Relaxed structures: Fm-3m Pd(111) on P6/mmm ZrB2(0001)

4 cells of Pd(111) on 3 of ZrB2(0001), with [1-10] along [1-100]; the film is strained by −0.5% and −0.5% in the plane and +0.7% along its normal. The learned potential PET-MAD placed the film on the substrate, for up to three pairs of terminations. DFT then relaxed up to 6 Å on each side of the interface, with the rest of the substrate held and the rest of the film rigid, and the same atoms of each slab alone.

The interface (B24Pd24Zr12), relaxed in r2SCAN+rVV10:
60
Lattice="0 5.4812 0 -4.7469 -2.7406 0 0 0 40.32" pbc="T T F"
B -4.745 -0.916 7.232
B -1.583 0.911 7.232
B -3.162 1.825 7.232
B -3.165 3.652 7.232
B -0.001 3.652 7.232
B -1.58 4.566 7.232
Zr -3.165 -0.002 8.866
Zr -1.583 2.739 8.866
Zr -0.001 5.479 8.866
B -1.582 0.913 10.654
B -3.165 1.826 10.655
B 0 1.826 10.655
B -3.165 3.653 10.654
B 0 3.653 10.654
B -1.582 4.566 10.655
Zr -3.165 0 12.419
Zr 0 0 12.419
Zr -1.582 2.741 12.419
B -3.165 -1.827 14.192
B -1.582 -0.913 14.192
B -1.582 0.913 14.192
B -3.165 1.827 14.192
B 0 1.827 14.192
B 0 3.654 14.192
Zr -3.164 0 15.961
Zr 0 0 15.962
Zr -1.582 2.741 15.957
B -1.583 -0.914 17.737
B -1.581 0.916 17.738
B -3.163 1.829 17.738
B -0.001 1.829 17.736
B -3.162 3.654 17.737
B 0 3.654 17.737
Zr -3.164 0.001 19.462
Zr 0 0 19.46
Zr -1.58 2.743 19.476
Pd -3.982 -1.391 21.729
Pd -1.599 -0.022 21.732
Pd -3.986 1.352 21.731
Pd -1.612 2.717 21.98
Pd -3.196 -0.034 24.098
Pd -0.813 1.323 24.119
Pd -3.215 2.709 24.119
Pd -0.815 4.092 24.125
Pd -2.401 1.344 26.384
Pd -0.026 2.715 26.386
Pd -2.401 4.087 26.386
Pd -0.027 5.457 26.392
Pd -3.972 -1.378 28.643
Pd -1.599 -0.007 28.643
Pd -3.972 1.363 28.643
Pd -1.599 2.733 28.643
Pd -3.18 -0.01 30.884
Pd -0.807 1.361 30.884
Pd -3.18 2.731 30.884
Pd -0.807 4.101 30.884
Pd -2.388 -1.377 33.153
Pd -0.015 -0.007 33.153
Pd -2.388 1.363 33.153
Pd -0.015 2.734 33.153

The strained slab of Fm-3m Pd(111) alone (Pd24), relaxed in r2SCAN+rVV10:
24
Lattice="0 5.4812 0 -4.7469 -2.7406 0 0 0 25.6" pbc="T T F"
Pd -3.972 -1.387 7.173
Pd -1.598 -0.016 7.173
Pd -3.971 1.355 7.173
Pd -1.598 2.724 7.175
Pd -3.181 -0.018 9.439
Pd -0.808 1.352 9.442
Pd -3.182 2.723 9.441
Pd -0.809 4.093 9.441
Pd -2.392 1.352 11.678
Pd -0.018 2.723 11.678
Pd -2.392 4.093 11.678
Pd -0.018 5.463 11.678
Pd -3.973 -1.388 13.917
Pd -1.6 -0.018 13.917
Pd -3.973 1.353 13.917
Pd -1.6 2.723 13.917
Pd -3.182 -0.02 16.158
Pd -0.808 1.351 16.158
Pd -3.182 2.721 16.158
Pd -0.808 4.091 16.158
Pd -2.389 1.353 18.427
Pd -0.016 2.724 18.427
Pd -2.389 4.094 18.427
Pd -0.016 5.464 18.427

The interface (B24Pd24Zr12), relaxed in r2SCAN+rVV10:
60
Lattice="0 5.4812 0 -4.7469 -2.7406 0 0 0 40.32" pbc="T T F"
Zr -3.167 0.001 7.408
Zr -0.003 0.001 7.408
Zr -1.585 2.741 7.408
B -1.584 0.912 9.113
B -3.167 1.824 9.112
B -0.002 1.824 9.112
B -3.166 3.652 9.113
B -0.002 3.652 9.113
B -1.584 4.565 9.112
Zr -3.166 -0.001 10.922
Zr -0.002 -0.001 10.922
Zr -1.584 2.74 10.922
B -3.165 -1.827 12.678
B -1.582 -0.913 12.678
B -1.582 0.913 12.678
B -3.165 1.827 12.678
B 0 1.827 12.678
B 0 3.654 12.678
Zr -3.165 0 14.451
Zr 0 0 14.451
Zr -1.582 2.741 14.451
B -3.164 -1.826 16.216
B -1.582 -0.913 16.216
B -1.582 0.913 16.216
B -3.166 1.828 16.216
B 0 1.827 16.216
B 0 3.654 16.216
Zr -3.163 0.002 17.991
Zr 0 0 17.99
Zr -1.583 2.74 17.988
B -4.746 -0.907 19.692
B -1.584 0.918 19.695
B -3.161 1.826 19.695
B -0.003 3.648 19.692
B -3.158 3.657 19.692
B -1.587 4.564 19.692
Pd -0.001 5.479 21.186
Pd -2.373 1.37 21.695
Pd -0.002 2.739 21.695
Pd -2.374 4.109 21.695
Pd -3.979 -1.412 23.899
Pd -1.571 -0.02 23.908
Pd -3.978 1.37 23.908
Pd -1.593 2.722 23.98
Pd -3.176 -0.02 26.168
Pd -0.799 1.348 26.199
Pd -3.18 2.723 26.199
Pd -0.799 4.097 26.202
Pd -2.379 1.36 28.448
Pd -0.005 2.731 28.448
Pd -2.379 4.101 28.448
Pd -0.005 5.471 28.448
Pd -3.961 -1.383 30.689
Pd -1.587 -0.012 30.689
Pd -3.961 1.358 30.689
Pd -1.587 2.728 30.689
Pd -3.168 -0.009 32.958
Pd -0.795 1.361 32.958
Pd -3.168 2.731 32.958
Pd -0.795 4.101 32.958
